Relaxed surfaces of BaLiP (P63/mmc)

Miller indices refer to the conventional cell with roughly a = 4.5 Å, c = 8.6 Å. A slab's termination, or an adsorbate's site, needn't be the most stable one. Unless it was free, the lattice is the bulk crystal's, which may come from another functional.

A (10-11) slab (12 Ba, 12 Li and 12 P atoms), relaxed in r2SCAN with the first 14 atoms held:
36
Lattice="9.0346 0 0 2.2586 9.5588 0 0 0 26.5083" pbc="T T F"
Ba 4.517 7.958 11.469
Ba 9.035 7.958 11.469
Li 2.259 5.435 11.767
Li 6.776 5.435 11.767
P 4.517 4.901 12.957
P 9.035 4.901 12.957
Ba 2.259 2.378 13.254
Ba 6.776 2.378 13.254
P 2.259 9.413 13.552
P 6.776 9.413 13.552
Li 4.517 8.88 14.741
Li 9.035 8.88 14.741
Ba 2.259 6.357 15.039
Ba 6.776 6.357 15.039
Ba 9.057 0.233 8.219
Li 4.622 6.906 8.39
Li 8.817 7.015 8.363
P 2.224 6.756 9.254
P 6.737 6.378 9.453
Ba 4.579 3.813 9.669
Ba 9.035 4.026 9.747
P 6.899 1.526 10.036
P 2.149 1.559 10.058
Li 4.518 0.749 10.747
Li 9.033 0.99 11.315
Li 9.036 3.765 15.194
Li 4.516 4.006 15.761
P 2.136 3.23 16.473
P 6.886 3.196 16.45
Ba 9.034 0.73 16.762
Ba 4.456 0.942 16.839
P 4.556 7.936 17.055
P 9.07 7.559 17.254
Li 2.476 7.3 18.145
Li 6.672 7.409 18.118
Ba 9.012 4.522 18.29

A (10-11) slab with CO added as an adsorbate (12 Ba, 1 C, 12 Li, 1 O and 12 P atoms), relaxed in r2SCAN with the first 19 atoms held:
38
Lattice="9.0346 0 0 2.2586 9.5588 0 0 0 26.5083" pbc="T T F"
Ba 9.057 0.233 6.969
Li 4.622 6.906 7.14
Li 8.817 7.015 7.113
P 2.224 6.756 8.004
P 6.737 6.378 8.203
Ba 4.579 3.813 8.419
Ba 9.035 4.026 8.497
P 6.899 1.526 8.786
P 2.149 1.559 8.808
Li 4.518 0.749 9.497
Li 9.033 0.99 10.065
Ba 4.517 7.958 10.219
Ba 9.035 7.958 10.219
Li 2.259 5.435 10.517
Li 6.776 5.435 10.517
P 4.517 4.901 11.707
P 9.035 4.901 11.707
Ba 2.259 2.378 12.004
Ba 6.776 2.378 12.004
P 6.809 9.415 12.287
P 2.258 9.36 12.415
Li 8.99 8.72 13.51
Li 4.614 8.942 13.529
Ba 2.442 6.193 13.849
Ba 6.681 6.256 13.795
Li 8.896 3.876 14.023
P 1.897 3.012 15.132
Ba 4.497 1.26 15.549
P 6.999 3.332 15.503
Ba 8.932 0.466 15.639
P 4.715 7.938 15.849
P 9.179 7.513 15.914
C 3.093 3.724 16.261
Li 4.979 4.638 16.465
O 2.913 4.957 16.711
Li 6.901 7.619 16.774
Li 2.852 6.812 16.911
Ba 9.211 4.69 17.181

A (10-11) slab with CO added as an adsorbate (12 Ba, 1 C, 12 Li, 1 O and 12 P atoms), relaxed in r2SCAN with the first 19 atoms held:
38
Lattice="9.0346 0 0 2.2586 9.5588 0 0 0 26.5083" pbc="T T F"
Ba 9.057 0.233 6.969
Li 4.622 6.906 7.14
Li 8.817 7.015 7.113
P 2.224 6.756 8.004
P 6.737 6.378 8.203
Ba 4.579 3.813 8.419
Ba 9.035 4.026 8.497
P 6.899 1.526 8.786
P 2.149 1.559 8.808
Li 4.518 0.749 9.497
Li 9.033 0.99 10.065
Ba 4.517 7.958 10.219
Ba 9.035 7.958 10.219
Li 2.259 5.435 10.517
Li 6.776 5.435 10.517
P 4.517 4.901 11.707
P 9.035 4.901 11.707
Ba 2.259 2.378 12.004
Ba 6.776 2.378 12.004
P 6.8 9.418 12.309
P 2.268 9.371 12.433
Li 8.962 8.774 13.555
Li 4.647 8.889 13.582
Ba 6.711 6.25 13.731
Ba 2.388 6.21 13.788
Li 8.929 3.846 14.022
P 1.877 3.127 15.234
P 6.966 3.329 15.378
Ba 8.969 0.466 15.645
Ba 4.523 1.455 15.66
P 9.163 7.534 15.926
P 4.632 7.654 15.871
Li 5.114 4.966 16.385
C 2.733 4.214 16.471
Li 6.875 7.69 16.712
Li 2.6 6.669 16.856
O 3.798 3.779 17.04
Ba 8.985 4.691 17.204

A (10-11) slab with CO added as an adsorbate (12 Ba, 1 C, 12 Li, 1 O and 12 P atoms), relaxed in r2SCAN with the first 19 atoms held:
38
Lattice="9.0346 0 0 2.2586 9.5588 0 0 0 26.5083" pbc="T T F"
Ba 9.057 0.233 6.969
Li 4.622 6.906 7.14
Li 8.817 7.015 7.113
P 2.224 6.756 8.004
P 6.737 6.378 8.203
Ba 4.579 3.813 8.419
Ba 9.035 4.026 8.497
P 6.899 1.526 8.786
P 2.149 1.559 8.808
Li 4.518 0.749 9.497
Li 9.033 0.99 10.065
Ba 4.517 7.958 10.219
Ba 9.035 7.958 10.219
Li 2.259 5.435 10.517
Li 6.776 5.435 10.517
P 4.517 4.901 11.707
P 9.035 4.901 11.707
Ba 2.259 2.378 12.004
Ba 6.776 2.378 12.004
P 6.764 9.362 12.342
P 2.235 9.414 12.395
Li 4.556 8.835 13.488
Li 8.933 8.794 13.607
Ba 2.323 6.235 13.751
Ba 6.623 6.21 13.861
Li 9.16 3.871 14.024
P 7.075 2.999 15.129
Ba 9.139 0.626 15.542
P 2.052 3.348 15.507
Ba 4.481 1.154 15.697
P 4.364 7.755 15.81
P 8.937 7.575 15.991
C 5.96 3.748 16.318
Li 4.122 4.77 16.408
O 6.202 4.98 16.742
Li 2.213 7.302 16.842
Li 6.394 6.935 16.865
Ba 8.85 4.677 17.194

A (10-11) slab with CO added as an adsorbate (12 Ba, 1 C, 12 Li, 1 O and 12 P atoms), relaxed in r2SCAN with the first 19 atoms held:
38
Lattice="9.0346 0 0 2.2586 9.5588 0 0 0 26.5083" pbc="T T F"
Ba 9.057 0.233 6.969
Li 4.622 6.906 7.14
Li 8.817 7.015 7.113
P 2.224 6.756 8.004
P 6.737 6.378 8.203
Ba 4.579 3.813 8.419
Ba 9.035 4.026 8.497
P 6.899 1.526 8.786
P 2.149 1.559 8.808
Li 4.518 0.749 9.497
Li 9.033 0.99 10.065
Ba 4.517 7.958 10.219
Ba 9.035 7.958 10.219
Li 2.259 5.435 10.517
Li 6.776 5.435 10.517
P 4.517 4.901 11.707
P 9.035 4.901 11.707
Ba 2.259 2.378 12.004
Ba 6.776 2.378 12.004
P 6.766 9.311 12.323
P 2.232 9.349 12.371
Li 4.482 8.911 13.398
Li 9.023 8.629 13.51
Ba 2.422 6.078 13.844
Ba 6.672 6.131 13.839
Li 9.052 3.74 14.035
P 6.896 3.14 15.233
Ba 4.528 1.073 15.357
P 2.075 3.129 15.39
Ba 8.881 0.7 15.536
P 9.142 7.46 15.923
P 4.623 8.232 15.903
Li 4.585 4.341 16.15
C 4.539 6.479 16.329
Li 2.506 7.089 16.763
O 5.575 5.885 16.857
Li 6.81 7.382 16.891
Ba 8.89 4.526 17.134

A (10-11) slab with CO added as an adsorbate (12 Ba, 1 C, 12 Li, 1 O and 12 P atoms), relaxed in r2SCAN with the first 19 atoms held:
38
Lattice="9.0346 0 0 2.2586 9.5588 0 0 0 26.5083" pbc="T T F"
Ba 9.057 0.233 6.969
Li 4.622 6.906 7.14
Li 8.817 7.015 7.113
P 2.224 6.756 8.004
P 6.737 6.378 8.203
Ba 4.579 3.813 8.419
Ba 9.035 4.026 8.497
P 6.899 1.526 8.786
P 2.149 1.559 8.808
Li 4.518 0.749 9.497
Li 9.033 0.99 10.065
Ba 4.517 7.958 10.219
Ba 9.035 7.958 10.219
Li 2.259 5.435 10.517
Li 6.776 5.435 10.517
P 4.517 4.901 11.707
P 9.035 4.901 11.707
Ba 2.259 2.378 12.004
Ba 6.776 2.378 12.004
P 6.789 9.368 12.309
P 2.239 9.382 12.385
Li 4.553 8.936 13.397
Li 8.981 8.891 13.569
Ba 2.223 6.294 13.779
Ba 6.834 6.299 13.781
Li 9.033 3.699 13.938
Li 4.517 3.944 14.376
P 2.139 3.194 15.188
P 6.882 3.189 15.204
Ba 9.009 0.744 15.582
P 4.533 7.712 15.598
Ba 4.463 0.99 15.749
P 9.054 7.601 15.998
Ba 9.046 4.588 17.031
Li 2.516 7.618 17.058
Li 6.637 7.682 17.052
C 4.379 8.693 17.202
O 5.46 9.09 17.751

A (10-11) slab (12 Ba, 12 Li and 12 P atoms), relaxed in r2SCAN with the first 19 atoms held:
36
Lattice="9.0346 0 0 2.2586 9.5588 0 0 0 26.5083" pbc="T T F"
Ba 9.057 0.233 6.969
Li 4.622 6.906 7.14
Li 8.817 7.015 7.113
P 2.224 6.756 8.004
P 6.737 6.378 8.203
Ba 4.579 3.813 8.419
Ba 9.035 4.026 8.497
P 6.899 1.526 8.786
P 2.149 1.559 8.808
Li 4.518 0.749 9.497
Li 9.033 0.99 10.065
Ba 4.517 7.958 10.219
Ba 9.035 7.958 10.219
Li 2.259 5.435 10.517
Li 6.776 5.435 10.517
P 4.517 4.901 11.707
P 9.035 4.901 11.707
Ba 2.259 2.378 12.004
Ba 6.776 2.378 12.004
P 6.787 9.35 12.313
P 2.244 9.385 12.394
Li 9.011 8.709 13.525
Li 4.534 8.788 13.471
Ba 2.339 6.174 13.764
Ba 6.694 6.184 13.773
Li 9.037 3.763 14.069
Ba 4.491 0.946 15.444
P 2.141 3.225 15.403
P 6.877 3.187 15.359
Ba 9.03 0.658 15.554
Li 4.526 4.346 15.766
P 4.531 7.672 15.797
P 9.062 7.519 15.978
Li 6.718 7.411 16.821
Li 2.388 7.214 16.853
Ba 8.984 4.529 17.167
